Relaxed crystal structures

CdSnAsP (I212121), relaxed in HSE06+D3:
{"group": "I2_12_12_1", "cell": {"a": 5.911, "b": 5.981, "c": 11.649}, "sites": [["Cd", "4c", 0, 0.25, 0.1159], ["Sn", "4c", 0, 0.25, 0.6235], ["As", "4a", 0.2485, 0, 0.25], ["P", "4b", 0.25, 0.5128, 0]]}

CdAs2 (I4122), relaxed in HSE06+D3:
{"group": "I4_122", "cell": {"a": 7.838, "c": 4.664}, "sites": [["Cd", "4a", 0, 0, 0], ["As", "8f", 0.4419, 0.25, 0.125]]}

Na2CdSnS4 (I-4), relaxed in HSE06+D3:
{"group": "I-4", "cell": {"a": 6.451, "c": 9.652}, "sites": [["Na", "2a", 0, 0, 0], ["Na", "2c", 0, 0.5, 0.25], ["Cd", "2b", 0, 0, 0.5], ["Sn", "2d", 0, 0.5, 0.75], ["S", "8g", 0.2147, 0.2652, 0.625]]}

CdCN2 (R-3m), relaxed in HSE06+D3:
{"group": "R-3m", "cell": {"a": 3.526, "c": 14.481}, "sites": [["Cd", "3a", 0, 0, 0], ["C", "3b", 0, 0, 0.5], ["N", "6c", 0, 0, 0.4157]]}

CdP2 (Pna21), relaxed in HSE06+D3:
{"group": "Pna2_1", "cell": {"a": 9.821, "b": 5.354, "c": 5.122}, "sites": [["Cd", "4a", 0.1537, 0.1003, 0], ["P", "4a", 0.006, 0.7283, 0.1485], ["P", "4a", 0.12, 0.4403, 0.3445]]}

LiCdBO3 (P-1), relaxed in HSE06+D3:
{"group": "P-1", "cell": {"a": 5.164, "b": 5.206, "c": 6.049, "alpha": 89.2, "beta": 67.29, "gamma": 60.96}, "sites": [["Li", "2i", 0.0658, 0.3644, 0.1652], ["Cd", "2i", 0.3434, 0.7394, 0.2666], ["B", "2i", 0.3025, 0.9343, 0.767], ["O", "2i", 0.1285, 0.858, 0.6839], ["O", "2i", 0.2246, 0.226, 0.8027], ["O", "2i", 0.4552, 0.2842, 0.1792]]}

CsPrCdTe3 (Cmcm), relaxed in HSE06+D3:
{"group": "Cmcm", "cell": {"a": 4.523, "b": 16.287, "c": 11.894}, "sites": [["Cs", "4c", 0, 0.253, 0.25], ["Pr", "4a", 0, 0, 0], ["Cd", "4c", 0, 0.541, 0.25], ["Te", "4c", 0, 0.9329, 0.25], ["Te", "8f", 0, 0.3679, 0.5512]]}

CsYCdSe3 (Cmcm), relaxed in HSE06+D3:
{"group": "Cmcm", "cell": {"a": 4.194, "b": 15.525, "c": 10.953}, "sites": [["Cs", "4c", 0, 0.2568, 0.25], ["Y", "4a", 0, 0, 0], ["Cd", "4c", 0, 0.5436, 0.25], ["Se", "4c", 0, 0.9392, 0.25], ["Se", "8f", 0, 0.377, 0.5432]]}

KYCdSe3 (Cmcm), relaxed in HSE06+D3:
{"group": "Cmcm", "cell": {"a": 4.163, "b": 14.217, "c": 10.892}, "sites": [["K", "4c", 0, 0.2521, 0.25], ["Y", "4a", 0, 0, 0], ["Cd", "4c", 0, 0.54, 0.25], ["Se", "4c", 0, 0.9259, 0.25], ["Se", "8f", 0, 0.366, 0.5481]]}

Ca3CdO4 (Cmmm), relaxed in HSE06+D3:
{"group": "Cmmm", "cell": {"a": 6.637, "b": 9.422, "c": 3.345}, "sites": [["Ca", "2a", 0, 0, 0], ["Ca", "4f", 0.25, 0.25, 0.5], ["Cd", "2b", 0.5, 0, 0], ["O", "4h", 0.2481, 0, 0.5], ["O", "4i", 0, 0.2478, 0]]}
